Relaxed structures from a DFT study of Al(N(CH3)2)2(EtCp) adsorbed on Al-terminated RuAl(100)

They can include metastable forms and reference structures, such as a clean host or a free molecule. Learned potentials proposed many of the starting structures, and made any amorphous part.

A slab (Al73C11H21N2Ru54), relaxed in rev-vdW-DF2 with the first 72 atoms held:
161
Lattice="12.6974 0 0 0 12.6974 0 0 0 27.5" pbc="T T F"
Al 0 0 6
Al 4.233 0 6
Al 8.465 0 6
Al 2.116 2.116 6
Al 6.349 2.116 6
Al 10.581 2.116 6
Al 0 4.233 6
Al 4.233 4.233 6
Al 8.465 4.233 6
Al 2.116 6.349 6
Al 6.349 6.349 6
Al 10.581 6.349 6
Al 0 8.465 6
Al 4.233 8.465 6
Al 8.465 8.465 6
Al 2.116 10.581 6
Al 6.349 10.581 6
Al 10.581 10.581 6
Ru 2.116 0 7.496
Ru 6.349 0 7.496
Ru 10.581 0 7.496
Ru 0 2.116 7.496
Ru 4.233 2.116 7.496
Ru 8.465 2.116 7.496
Ru 2.116 4.233 7.496
Ru 6.349 4.233 7.496
Ru 10.581 4.233 7.496
Ru 0 6.349 7.496
Ru 4.233 6.349 7.496
Ru 8.465 6.349 7.496
Ru 2.116 8.465 7.496
Ru 6.349 8.465 7.496
Ru 10.581 8.465 7.496
Ru 0 10.581 7.496
Ru 4.233 10.581 7.496
Ru 8.465 10.581 7.496
Al 0 0 8.993
Al 4.233 0 8.993
Al 8.465 0 8.993
Al 2.116 2.116 8.993
Al 6.349 2.116 8.993
Al 10.581 2.116 8.993
Al 0 4.233 8.993
Al 4.233 4.233 8.993
Al 8.465 4.233 8.993
Al 2.116 6.349 8.993
Al 6.349 6.349 8.993
Al 10.581 6.349 8.993
Al 0 8.465 8.993
Al 4.233 8.465 8.993
Al 8.465 8.465 8.993
Al 2.116 10.581 8.993
Al 6.349 10.581 8.993
Al 10.581 10.581 8.993
Ru 2.116 0 10.489
Ru 6.349 0 10.489
Ru 10.581 0 10.489
Ru 0 2.116 10.489
Ru 4.233 2.116 10.489
Ru 8.465 2.116 10.489
Ru 2.116 4.233 10.489
Ru 6.349 4.233 10.489
Ru 10.581 4.233 10.489
Ru 0 6.349 10.489
Ru 4.233 6.349 10.489
Ru 8.465 6.349 10.489
Ru 2.116 8.465 10.489
Ru 6.349 8.465 10.489
Ru 10.581 8.465 10.489
Ru 0 10.581 10.489
Ru 4.233 10.581 10.489
Ru 8.465 10.581 10.489
Al 4.184 4.232 11.931
Al 12.694 8.463 11.95
Al 2.121 10.582 11.948
Al 4.239 0.001 11.958
Al 12.694 0.002 11.951
Al 2.116 2.116 11.956
Al 6.359 2.084 11.964
Al 10.59 2.144 11.994
Al 8.501 4.233 11.973
Al 12.672 4.232 11.975
Al 2.12 6.349 11.956
Al 10.588 6.321 11.994
Al 6.359 6.386 11.964
Al 4.24 8.459 11.96
Al 8.463 8.465 11.955
Al 6.347 10.582 11.967
Al 10.585 10.582 11.954
Al 8.463 12.696 11.954
Ru 6.281 4.239 13.357
Ru 10.587 0.005 13.541
Ru 4.258 2.129 13.534
Ru 8.486 2.112 13.501
Ru 12.682 2.109 13.527
Ru 2.138 4.231 13.513
Ru 8.486 6.353 13.506
Ru 12.683 6.355 13.523
Ru 2.121 8.469 13.505
Ru 10.588 8.461 13.539
Ru 0.009 10.581 13.517
Ru 4.234 10.582 13.532
Ru 8.471 10.581 13.51
Ru 2.12 12.695 13.508
Ru 6.346 0.024 13.555
Ru 4.262 6.328 13.552
Ru 6.348 8.442 13.554
Ru 10.522 4.234 13.857
Al 0.065 4.232 14.742
Al 2.122 6.351 14.742
Al 4.233 0.019 14.774
Al 8.458 0.01 14.754
Al 2.126 2.115 14.752
Al 8.175 4.229 14.756
Al 0.02 8.469 14.773
Al 4.233 8.45 14.769
Al 8.46 8.456 14.755
Al 2.12 10.581 14.774
Al 6.359 10.582 14.766
Al 10.585 10.581 14.766
Al 0.018 12.693 14.773
Al 6.389 2.186 14.934
Al 4.278 4.22 14.859
Al 6.397 6.287 14.947
Al 10.603 2.015 14.974
Al 10.613 6.453 14.972
Al 9.958 4.24 16.391
C 6.639 3.024 16.843
C 7.662 4.245 16.907
C 6.706 5.505 16.903
N 10.544 2.492 17.032
N 10.578 5.976 17.033
H 12.609 5.325 17.141
H 12.599 3.058 17.163
C 5.337 3.628 17.235
H 4.143 6.725 17.19
H 8.671 1.534 17.259
C 5.392 4.995 17.34
H 8.761 7.034 17.274
H 2.547 4.758 17.44
H 6.907 2.213 17.538
H 4.48 3.018 17.533
H 7.049 6.333 17.539
H 12.242 1.424 17.747
C 11.854 2.459 17.709
C 11.898 5.96 17.69
H 12.331 6.978 17.711
C 9.625 1.622 17.79
C 9.706 6.879 17.808
H 10.062 0.611 17.884
H 8.147 4.205 17.916
C 4.344 5.906 17.91
H 10.198 7.861 17.924
C 3.029 5.239 18.309
H 11.782 2.841 18.745
H 11.825 5.59 18.73
H 2.326 5.979 18.718
H 9.433 2.011 18.807
H 4.79 6.406 18.792
H 9.486 6.48 18.815
H 3.188 4.463 19.074

A slab (Al73C11H21N2Ru54), relaxed in rev-vdW-DF2 with the first 72 atoms held:
161
Lattice="12.6974 0 0 0 12.6974 0 0 0 27.5" pbc="T T F"
Al 0 0 6
Al 4.233 0 6
Al 8.465 0 6
Al 2.116 2.116 6
Al 6.349 2.116 6
Al 10.581 2.116 6
Al 0 4.233 6
Al 4.233 4.233 6
Al 8.465 4.233 6
Al 2.116 6.349 6
Al 6.349 6.349 6
Al 10.581 6.349 6
Al 0 8.465 6
Al 4.233 8.465 6
Al 8.465 8.465 6
Al 2.116 10.581 6
Al 6.349 10.581 6
Al 10.581 10.581 6
Ru 2.116 0 7.496
Ru 6.349 0 7.496
Ru 10.581 0 7.496
Ru 0 2.116 7.496
Ru 4.233 2.116 7.496
Ru 8.465 2.116 7.496
Ru 2.116 4.233 7.496
Ru 6.349 4.233 7.496
Ru 10.581 4.233 7.496
Ru 0 6.349 7.496
Ru 4.233 6.349 7.496
Ru 8.465 6.349 7.496
Ru 2.116 8.465 7.496
Ru 6.349 8.465 7.496
Ru 10.581 8.465 7.496
Ru 0 10.581 7.496
Ru 4.233 10.581 7.496
Ru 8.465 10.581 7.496
Al 0 0 8.993
Al 4.233 0 8.993
Al 8.465 0 8.993
Al 2.116 2.116 8.993
Al 6.349 2.116 8.993
Al 10.581 2.116 8.993
Al 0 4.233 8.993
Al 4.233 4.233 8.993
Al 8.465 4.233 8.993
Al 2.116 6.349 8.993
Al 6.349 6.349 8.993
Al 10.581 6.349 8.993
Al 0 8.465 8.993
Al 4.233 8.465 8.993
Al 8.465 8.465 8.993
Al 2.116 10.581 8.993
Al 6.349 10.581 8.993
Al 10.581 10.581 8.993
Ru 2.116 0 10.489
Ru 6.349 0 10.489
Ru 10.581 0 10.489
Ru 0 2.116 10.489
Ru 4.233 2.116 10.489
Ru 8.465 2.116 10.489
Ru 2.116 4.233 10.489
Ru 6.349 4.233 10.489
Ru 10.581 4.233 10.489
Ru 0 6.349 10.489
Ru 4.233 6.349 10.489
Ru 8.465 6.349 10.489
Ru 2.116 8.465 10.489
Ru 6.349 8.465 10.489
Ru 10.581 8.465 10.489
Ru 0 10.581 10.489
Ru 4.233 10.581 10.489
Ru 8.465 10.581 10.489
Al 2.11 2.116 11.939
Al 4.238 4.241 11.942
Al 2.115 6.35 11.945
Al 0.003 8.464 11.944
Al 8.46 8.453 11.944
Al 10.584 10.591 11.948
Al 4.232 12.691 11.946
Al 8.481 0.042 12
Al 6.389 2.122 11.981
Al 10.549 2.124 12.009
Al 8.47 4.196 12.011
Al 12.676 4.233 11.958
Al 10.58 6.326 11.957
Al 6.35 6.355 11.957
Al 4.234 8.472 11.955
Al 2.129 10.581 11.955
Al 6.337 10.574 11.957
Al 12.69 12.695 11.953
Ru 2.132 0.001 13.521
Ru 10.561 0.011 13.534
Ru 0.008 2.115 13.506
Ru 4.219 2.126 13.482
Ru 2.118 4.235 13.52
Ru 6.356 4.227 13.522
Ru 0.005 6.354 13.511
Ru 4.224 6.353 13.507
Ru 8.461 6.353 13.516
Ru 2.118 8.464 13.523
Ru 6.345 8.506 13.537
Ru 10.584 8.459 13.504
Ru 0.007 10.571 13.513
Ru 4.265 10.591 13.544
Ru 8.436 10.569 13.462
Ru 6.374 12.676 13.46
Ru 10.547 4.207 13.593
Ru 8.497 2.11 13.928
Al 12.694 4.24 14.743
Al 6.335 6.379 14.739
Al 10.554 10.584 14.721
Al 0.005 12.681 14.736
Al 4.283 0.022 14.752
Al 2.112 2.114 14.763
Al 6.259 2.051 14.78
Al 4.244 4.236 14.751
Al 2.117 6.35 14.772
Al 10.585 6.346 14.752
Al 4.236 8.471 14.772
Al 8.464 8.483 14.754
Al 12.695 8.464 14.769
Al 2.135 10.584 14.755
Al 10.749 2.074 14.982
Al 8.394 4.374 14.986
Al 6.358 10.626 15.042
Al 8.434 12.532 14.998
Al 8.625 2.226 16.625
N 10.594 2.004 16.991
N 8.219 4.152 17.003
C 6.682 11.258 17.009
C 7.969 12.158 16.967
H 6.184 3.499 17.07
H 3.834 11.088 17.075
H 10.452 12.58 17.072
H 11.337 3.986 17.194
H 9.998 5.29 17.3
H 12.039 0.544 17.546
H 6.424 5.213 17.477
H 8.797 11.638 17.473
C 5.633 12.17 17.533
C 10.942 0.706 17.6
C 6.862 4.199 17.58
H 3.079 0.772 17.656
C 7.607 0.815 17.666
H 12.459 2.708 17.706
C 11.395 3.016 17.699
H 6.779 10.362 17.658
C 6.113 0.729 17.776
C 9.021 5.122 17.77
H 8.499 6.098 17.793
C 4.272 11.659 17.919
H 5.501 1.532 18.197
C 3.271 0 18.42
H 10.648 0.672 18.666
H 8.01 0.879 18.708
H 11.072 3.138 18.749
H 6.884 3.938 18.654
H 4.433 10.891 18.703
H 2.307 12.225 18.662
H 9.181 4.794 18.813
H 3.637 0.508 19.325

A slab (Al73C11H21N2Ru54), relaxed in rev-vdW-DF2 with the first 72 atoms held:
161
Lattice="12.6974 0 0 0 12.6974 0 0 0 27.5" pbc="T T F"
Al 0 0 6
Al 4.233 0 6
Al 8.465 0 6
Al 2.116 2.116 6
Al 6.349 2.116 6
Al 10.581 2.116 6
Al 0 4.233 6
Al 4.233 4.233 6
Al 8.465 4.233 6
Al 2.116 6.349 6
Al 6.349 6.349 6
Al 10.581 6.349 6
Al 0 8.465 6
Al 4.233 8.465 6
Al 8.465 8.465 6
Al 2.116 10.581 6
Al 6.349 10.581 6
Al 10.581 10.581 6
Ru 2.116 0 7.496
Ru 6.349 0 7.496
Ru 10.581 0 7.496
Ru 0 2.116 7.496
Ru 4.233 2.116 7.496
Ru 8.465 2.116 7.496
Ru 2.116 4.233 7.496
Ru 6.349 4.233 7.496
Ru 10.581 4.233 7.496
Ru 0 6.349 7.496
Ru 4.233 6.349 7.496
Ru 8.465 6.349 7.496
Ru 2.116 8.465 7.496
Ru 6.349 8.465 7.496
Ru 10.581 8.465 7.496
Ru 0 10.581 7.496
Ru 4.233 10.581 7.496
Ru 8.465 10.581 7.496
Al 0 0 8.993
Al 4.233 0 8.993
Al 8.465 0 8.993
Al 2.116 2.116 8.993
Al 6.349 2.116 8.993
Al 10.581 2.116 8.993
Al 0 4.233 8.993
Al 4.233 4.233 8.993
Al 8.465 4.233 8.993
Al 2.116 6.349 8.993
Al 6.349 6.349 8.993
Al 10.581 6.349 8.993
Al 0 8.465 8.993
Al 4.233 8.465 8.993
Al 8.465 8.465 8.993
Al 2.116 10.581 8.993
Al 6.349 10.581 8.993
Al 10.581 10.581 8.993
Ru 2.116 0 10.489
Ru 6.349 0 10.489
Ru 10.581 0 10.489
Ru 0 2.116 10.489
Ru 4.233 2.116 10.489
Ru 8.465 2.116 10.489
Ru 2.116 4.233 10.489
Ru 6.349 4.233 10.489
Ru 10.581 4.233 10.489
Ru 0 6.349 10.489
Ru 4.233 6.349 10.489
Ru 8.465 6.349 10.489
Ru 2.116 8.465 10.489
Ru 6.349 8.465 10.489
Ru 10.581 8.465 10.489
Ru 0 10.581 10.489
Ru 4.233 10.581 10.489
Ru 8.465 10.581 10.489
Al 8.464 0.003 11.945
Al 2.116 2.118 11.942
Al 6.351 2.115 11.947
Al 10.58 2.115 11.944
Al 4.232 4.24 11.949
Al 8.464 4.231 11.944
Al 6.337 6.347 11.949
Al 8.464 8.463 11.937
Al 6.342 10.582 11.941
Al 10.594 10.583 11.947
Al 4.233 12.692 11.943
Al 0.002 4.251 11.955
Al 10.601 6.347 11.953
Al 2.11 6.383 12.011
Al 0.036 8.46 12.012
Al 4.2 8.459 11.987
Al 2.11 10.548 11.991
Al 0 12.684 11.951
Ru 2.118 0.011 13.507
Ru 6.349 0.001 13.513
Ru 10.581 0.006 13.506
Ru -0.001 2.112 13.515
Ru 4.235 2.106 13.512
Ru 8.465 2.117 13.527
Ru 2.119 4.222 13.509
Ru 6.353 4.229 13.509
Ru 10.575 4.224 13.501
Ru 8.459 6.346 13.516
Ru 4.209 6.362 13.536
Ru 6.363 8.464 13.507
Ru 10.567 8.466 13.494
Ru 0.016 10.559 13.549
Ru 4.218 10.568 13.507
Ru 8.457 10.583 13.504
Ru 0.031 6.377 13.588
Ru 2.092 8.451 14.088
Al 4.248 4.218 14.741
Al 12.683 4.231 14.74
Al 10.577 6.334 14.733
Al 6.338 10.587 14.741
Al 10.562 10.596 14.734
Al 2.119 2.121 14.765
Al 6.347 2.113 14.769
Al 10.583 2.116 14.768
Al 8.465 4.234 14.769
Al 6.337 6.34 14.754
Al 4.363 8.486 14.849
Al 8.477 8.468 14.757
Al 4.242 12.685 14.753
Al 8.466 12.694 14.762
Al 12.693 12.691 14.757
Al 2.143 10.72 14.88
Al 2.15 6.15 15.003
Al 12.479 8.487 14.992
Al 1.869 8.266 16.656
N 2.241 6.316 17.031
N 12.591 8.544 17.012
H 6.701 10.879 17.035
H 4.338 6.7 17.105
H 0.088 10.66 17.056
H 11.742 6.601 17.203
H 0.361 5.337 17.256
H 3.878 5.011 17.418
H 11.178 10.055 17.501
C 3.582 6.067 17.588
C 12.268 9.858 17.593
H 4.156 12.385 17.556
H 1.769 4.38 17.749
C 11.729 7.575 17.707
H 10.682 7.935 17.697
H 6.976 8.441 17.677
C 1.338 5.399 17.75
C 3.914 11.34 17.77
C 2.64 10.824 17.911
H 1.728 11.414 17.901
C 4.878 10.307 18.025
C 6.363 10.499 18.03
C 2.741 9.391 18.216
C 4.181 9.15 18.319
H 8.257 9.48 18.345
C 7.179 9.262 18.384
H 4.635 8.217 18.637
H 3.598 6.247 18.679
H 12.526 9.903 18.668
H 6.617 11.332 18.713
H 1.187 5.705 18.802
H 12.029 7.434 18.762
H 2.093 8.984 19.011
H 6.941 8.903 19.397

A slab (Al73C11H21N2Ru54), relaxed in rev-vdW-DF2 with the first 72 atoms held:
161
Lattice="12.6974 0 0 0 12.6974 0 0 0 27.5" pbc="T T F"
Al 0 0 6
Al 4.233 0 6
Al 8.465 0 6
Al 2.116 2.116 6
Al 6.349 2.116 6
Al 10.581 2.116 6
Al 0 4.233 6
Al 4.233 4.233 6
Al 8.465 4.233 6
Al 2.116 6.349 6
Al 6.349 6.349 6
Al 10.581 6.349 6
Al 0 8.465 6
Al 4.233 8.465 6
Al 8.465 8.465 6
Al 2.116 10.581 6
Al 6.349 10.581 6
Al 10.581 10.581 6
Ru 2.116 0 7.496
Ru 6.349 0 7.496
Ru 10.581 0 7.496
Ru 0 2.116 7.496
Ru 4.233 2.116 7.496
Ru 8.465 2.116 7.496
Ru 2.116 4.233 7.496
Ru 6.349 4.233 7.496
Ru 10.581 4.233 7.496
Ru 0 6.349 7.496
Ru 4.233 6.349 7.496
Ru 8.465 6.349 7.496
Ru 2.116 8.465 7.496
Ru 6.349 8.465 7.496
Ru 10.581 8.465 7.496
Ru 0 10.581 7.496
Ru 4.233 10.581 7.496
Ru 8.465 10.581 7.496
Al 0 0 8.993
Al 4.233 0 8.993
Al 8.465 0 8.993
Al 2.116 2.116 8.993
Al 6.349 2.116 8.993
Al 10.581 2.116 8.993
Al 0 4.233 8.993
Al 4.233 4.233 8.993
Al 8.465 4.233 8.993
Al 2.116 6.349 8.993
Al 6.349 6.349 8.993
Al 10.581 6.349 8.993
Al 0 8.465 8.993
Al 4.233 8.465 8.993
Al 8.465 8.465 8.993
Al 2.116 10.581 8.993
Al 6.349 10.581 8.993
Al 10.581 10.581 8.993
Ru 2.116 0 10.489
Ru 6.349 0 10.489
Ru 10.581 0 10.489
Ru 0 2.116 10.489
Ru 4.233 2.116 10.489
Ru 8.465 2.116 10.489
Ru 2.116 4.233 10.489
Ru 6.349 4.233 10.489
Ru 10.581 4.233 10.489
Ru 0 6.349 10.489
Ru 4.233 6.349 10.489
Ru 8.465 6.349 10.489
Ru 2.116 8.465 10.489
Ru 6.349 8.465 10.489
Ru 10.581 8.465 10.489
Ru 0 10.581 10.489
Ru 4.233 10.581 10.489
Ru 8.465 10.581 10.489
Al 8.465 8.515 11.931
Al 2.116 10.577 11.948
Al 4.235 0.003 11.95
Al 8.466 0.025 11.977
Al 12.695 0.004 11.951
Al 2.116 2.113 11.954
Al 6.377 2.109 11.995
Al 10.553 2.107 11.994
Al 0.002 4.234 11.954
Al 4.233 4.234 11.955
Al 8.464 4.196 11.973
Al 6.312 6.338 11.963
Al 10.614 6.338 11.963
Al 2.116 6.35 11.966
Al -0.001 8.459 11.958
Al 4.237 8.458 11.959
Al 6.349 10.579 11.957
Al 10.581 10.582 11.957
Ru 8.46 6.417 13.354
Ru 6.343 0.014 13.525
Ru 10.588 0.016 13.529
Ru 4.236 2.109 13.54
Ru 12.693 2.11 13.541
Ru 2.116 4.227 13.51
Ru 6.344 4.212 13.507
Ru 10.585 4.212 13.501
Ru 6.369 8.436 13.545
Ru 10.569 8.44 13.533
Ru 2.116 8.464 13.532
Ru 0.003 10.578 13.508
Ru 4.23 10.577 13.506
Ru 8.466 10.559 13.519
Ru 2.116 12.689 13.517
Ru 4.255 6.35 13.553
Ru 12.674 6.351 13.554
Ru 8.464 2.177 13.861
Al 6.347 10.573 14.748
Al 8.465 12.633 14.746
Al 2.116 2.112 14.766
Al 4.241 4.238 14.755
Al 12.688 4.239 14.753
Al 8.468 4.527 14.757
Al 2.116 6.339 14.766
Al 4.25 8.464 14.768
Al 12.678 8.465 14.773
Al 2.118 10.578 14.774
Al 10.584 10.571 14.752
Al 0.004 12.68 14.774
Al 4.229 12.678 14.773
Al 6.41 6.305 14.94
Al 10.514 6.308 14.931
Al 8.476 8.418 14.861
Al 6.244 2.086 14.974
Al 10.683 2.095 14.975
Al 8.459 2.744 16.391
C 9.679 6.066 16.842
C 8.454 5.048 16.911
C 7.196 6.005 16.898
N 6.721 2.131 17.036
N 10.207 2.161 17.033
H 7.361 0.097 17.156
H 9.64 0.107 17.17
C 9.077 7.374 17.21
H 5.673 3.955 17.263
H 11.165 4.035 17.253
C 7.708 7.326 17.307
H 5.912 8.504 17.276
H 6.366 5.67 17.534
H 10.488 5.803 17.542
H 9.678 8.242 17.5
H 5.709 0.389 17.728
C 6.729 0.816 17.702
C 10.24 0.853 17.714
H 11.276 0.465 17.751
C 5.822 3.013 17.803
C 11.077 3.083 17.787
H 7.353 9.377 17.826
H 4.836 2.527 17.922
H 12.088 2.646 17.884
H 8.491 4.565 17.921
C 6.833 8.403 17.88
H 7.1 0.894 18.741
H 9.861 0.929 18.75
H 6.221 3.238 18.81
H 10.687 3.279 18.804
C 6.446 8.104 19.337
H 5.9 7.152 19.413
H 5.799 8.897 19.739
H 7.341 8.03 19.973
